Relaxed structures: Si0.53125Ge0.46875/Si0.96875Sn0.03125 on Si0.5Ge0.5(001)

Each layer is strained to the substrate's lattice, and an alloy is one quasirandom cell.

A superlattice of the two layers (Ge21Si74Sn), relaxed in r2SCAN:
96
Lattice="7.8362 0 0 0 7.8362 0 0 0 32.764" pbc="T T T"
Ge 0.023 0.005 0.672
Ge 0.019 3.912 0.682
Si 3.899 3.923 0.674
Si 3.896 7.831 0.677
Si 1.99 3.917 2.057
Ge 5.843 3.918 2.08
Si 1.984 7.835 2.062
Ge 5.851 7.835 2.08
Si 1.995 1.962 3.396
Si 1.949 5.872 3.396
Si 5.843 1.961 3.46
Si 5.888 5.873 3.46
Ge 0.017 1.985 4.775
Si 3.901 1.959 4.801
Si 0.017 5.851 4.767
Ge 3.901 5.877 4.811
Si 3.887 0.03 6.167
Si 0.031 3.948 6.164
Si 3.888 3.888 6.166
Ge 0.032 7.804 6.166
Si 1.989 0.001 7.546
Ge 5.846 0.001 7.548
Si 1.964 3.918 7.522
Ge 5.873 3.918 7.525
Ge 1.94 1.964 8.919
Ge 2.004 5.873 8.918
Ge 5.896 1.964 8.984
Ge 5.834 5.872 8.983
Si 0.02 1.959 10.34
Ge 0.02 5.878 10.338
Ge 3.897 1.965 10.392
Si 3.897 5.872 10.391
Ge 0.036 0.031 11.748
Ge 0.037 3.888 11.745
Si 3.885 7.807 11.748
Si 3.883 3.947 11.755
Si 1.987 0 13.148
Ge 5.85 -0.001 13.133
Si 1.985 3.919 13.149
Ge 5.851 3.919 13.128
Si 2 1.96 14.486
Si 5.84 1.964 14.511
Si 1.939 5.876 14.486
Si 5.9 5.873 14.511
Ge 0.002 1.963 15.846
Si 3.918 1.964 15.876
Si 0.003 5.874 15.858
Ge 3.918 5.873 15.866
Si 3.927 0.022 17.223
Si 0.003 3.94 17.231
Si 3.916 3.896 17.244
Si 7.829 7.815 17.21
Si 1.957 0 18.524
Si 5.88 0 18.574
Si 1.957 3.918 18.579
Si 5.881 3.918 18.579
Si 1.952 1.928 19.884
Si 5.884 1.958 19.926
Si 1.962 5.909 19.884
Si 5.875 5.878 19.926
Si 3.896 1.937 21.24
Si 0.023 5.9 21.243
Si 3.896 5.9 21.248
Si 0.022 1.937 21.251
Si 0.118 3.92 22.528
Si 3.8 3.917 22.527
Si 3.915 0.002 22.633
Si 0.003 7.835 22.634
Si 1.958 0 23.983
Si 5.878 0 23.99
Si 1.958 3.918 23.976
Sn 5.877 3.918 23.983
Si 1.957 1.955 25.334
Si 1.958 5.881 25.334
Si 5.878 1.841 25.438
Si 5.878 5.995 25.438
Si 0.021 1.936 26.724
Si 3.897 1.936 26.718
Si 0.021 5.9 26.724
Si 3.897 5.9 26.717
Si 3.918 3.919 28.033
Si 7.835 3.917 28.044
Si 0.029 0 28.089
Si 3.888 7.835 28.08
Si 1.963 0 29.439
Si 5.871 0 29.394
Si 1.964 3.918 29.383
Si 5.871 3.918 29.388
Si 1.968 1.97 30.745
Si 5.866 1.96 30.739
Si 1.964 5.865 30.745
Si 5.87 5.876 30.739
Si 0.001 1.964 32.054
Si 3.914 1.962 32.104
Si 0.001 5.871 32.063
Si 3.915 5.874 32.095
